Relaxed surfaces of Sc2Si2O7 (C2/m)

Miller indices refer to the conventional cell with roughly a = 6.5 Å, b = 8.5 Å, c = 4.7 Å, beta = 102.8°. A slab's termination, or an adsorbate's site, needn't be the most stable one. Unless it was free, the lattice is the bulk crystal's, which may come from another functional.

A (110) slab (21 O, 6 Sc and 6 Si atoms), relaxed in r2SCAN:
33
Lattice="4.688 0 0 0.7215 5.3053 0 0 0 29.0843" pbc="T T F"
O 2.221 1.813 7.375
O 4.585 4.809 7.611
Sc 0.791 3.051 8.033
Si 3.116 0.786 8.258
O 4.233 1.771 9.019
O 2.151 0.239 9.463
O 1.428 3.362 9.901
Si 2.324 4.541 10.595
Sc 4.706 2.098 11.041
O 3.583 3.869 11.379
O 0.678 0.184 11.551
O 3.308 1.35 12.529
O 1.152 3.003 12.545
Sc 4.689 4.709 12.969
Si 2.37 2.358 13.404
O 3.305 3.481 14.13
O 1.622 1.503 14.542
O 0.662 4.83 14.955
Si 0.875 0.647 15.68
Sc 3.965 3.602 16.115
O 2.093 0.003 16.54
O 4.625 1.655 16.555
O 2.567 2.822 17.533
O 5.071 4.442 17.705
Sc 3.226 0.908 18.043
Si 1.643 3.77 18.489
O 2.539 4.949 19.184
O 1.094 2.766 19.622
O 3.7 1.234 20.066
Si 4.817 2.22 20.826
Sc 3.176 5.26 21.051
O 4.07 3.502 21.473
O 1.024 1.192 21.709

A (20-1) slab (56 O, 16 Sc and 16 Si atoms), relaxed in r2SCAN with the first 34 atoms held:
88
Lattice="6.6241 0 0 -2.3428 13.0395 0 0 0 26.6205" pbc="T T F"
O 4.517 1.762 11.648
O 3.346 8.282 11.648
Si 3.269 2.806 11.728
Si 2.098 9.325 11.728
Sc -0.053 2.153 11.845
Sc 3.324 6.191 11.845
Sc -1.224 8.673 11.845
Sc 2.153 12.711 11.845
O 6.55 0.062 12.042
Si 0.002 5.538 11.962
O 5.378 6.582 12.042
Si -1.17 12.058 11.962
O -0.336 4.076 12.603
O 1.382 6.13 12.603
O -1.508 10.596 12.603
O 0.21 12.65 12.603
O 3.039 2.998 13.31
O 1.868 9.518 13.31
O -0.209 1.921 14.017
O 3.525 6.386 14.017
O -1.381 8.44 14.017
O 2.354 12.906 14.017
O -0.471 5.934 14.578
O -1.643 12.454 14.578
Si 6.077 0.458 14.658
Si 4.905 6.978 14.658
Sc -0.493 3.843 14.775
Sc 1.583 6.325 14.775
Sc -1.664 10.363 14.775
Sc 0.411 12.845 14.775
Si 2.809 3.191 14.892
Si 1.638 9.711 14.892
O 1.561 4.234 14.973
O 0.39 10.754 14.973
O 5.106 0.35 7.615
O 1.786 0.223 8.335
O 5.517 4.779 8.312
O 0.595 6.831 8.336
O 4.401 11.117 8.307
O 1.623 4.239 8.439
O 0.463 10.721 8.387
Sc 2.512 11.576 8.531
O 3.715 2.429 8.848
Si 0.363 5.286 8.781
Si -0.817 11.728 8.786
Si 4.897 1.26 8.921
Sc 1.587 2.035 8.946
O 2.54 8.954 8.916
Sc 3.715 4.485 8.97
Sc 0.497 8.678 8.971
O 6.257 1.954 9.585
Si 3.625 8.074 9.626
O 3.398 6.498 9.741
O -1.491 8.564 9.748
O 2.067 13.037 9.879
O 0.364 5.254 10.425
O -0.818 11.702 10.427
O 1.883 2.269 11.047
O 3.605 4.276 11.076
O 0.746 8.666 11.083
O 2.441 10.75 11.092
O 2.466 1.766 15.528
O 4.161 3.85 15.537
O 1.302 8.24 15.545
O 3.024 10.248 15.573
O 5.725 0.814 16.194
O 4.543 7.262 16.195
O 0.497 12.518 16.742
O -0.226 3.952 16.873
O 1.509 6.018 16.88
Si 1.282 4.442 16.994
O -1.35 10.562 17.036
Sc 4.41 3.839 17.65
O 2.367 3.562 17.705
Sc 1.192 8.031 17.651
Sc 3.32 10.481 17.674
Si 0.01 11.256 17.7
Si 5.724 0.788 17.834
Si 4.544 7.23 17.84
O 1.192 10.087 17.773
Sc 2.395 0.941 18.089
O 4.444 1.795 18.234
O 3.284 8.277 18.182
O 0.506 1.399 18.313
O 4.312 5.685 18.285
O -0.61 7.737 18.308
O 3.121 12.293 18.286
O -0.199 12.166 19.005

A (111) slab (28 O, 8 Sc and 8 Si atoms), relaxed in r2SCAN:
44
Lattice="5.3542 0 0 0.7601 7.5387 0 0 0 26.7236" pbc="T T F"
O 3.891 1.111 7.656
O 3.092 4.547 7.89
Sc 4.498 3.225 8.23
O 1.709 6.823 8.356
Si 5.031 0.343 8.565
O 0.536 4.48 8.6
Si 1.949 5.184 8.813
O 0.585 1.669 8.896
Sc 2.413 0.98 9.26
O 4.794 7.195 9.653
O 3.463 2.623 9.919
O 2.408 5.21 10.409
O 1.937 0.359 11.176
Sc 4.094 6.199 11.283
Si 4.07 2.883 11.414
O 4.969 4.244 11.485
O 5.002 1.619 11.73
Si 0.66 0.45 12.196
O 5.91 6.598 12.23
Sc 1.489 4.68 12.307
O 2.857 3.013 12.48
O 3.002 5.941 13.027
O 1.088 0.915 13.697
O 1.234 3.843 14.243
Sc 2.602 2.175 14.417
O 3.535 0.257 14.494
Si 3.431 6.406 14.527
O 4.443 5.237 14.993
O 4.476 2.611 15.239
Si 5.375 3.972 15.31
Sc 5.351 0.657 15.441
O 2.154 6.497 15.547
O 1.683 1.646 16.315
O 0.628 4.232 16.804
O 5.411 7.199 17.07
Sc 1.678 5.875 17.463
O 3.506 5.186 17.827
Si 2.142 1.671 17.91
O 3.555 2.375 18.124
Si 4.414 6.512 18.159
O 2.382 0.032 18.367
Sc 4.947 3.63 18.493
O 0.998 2.308 18.834
O 5.554 5.745 19.068
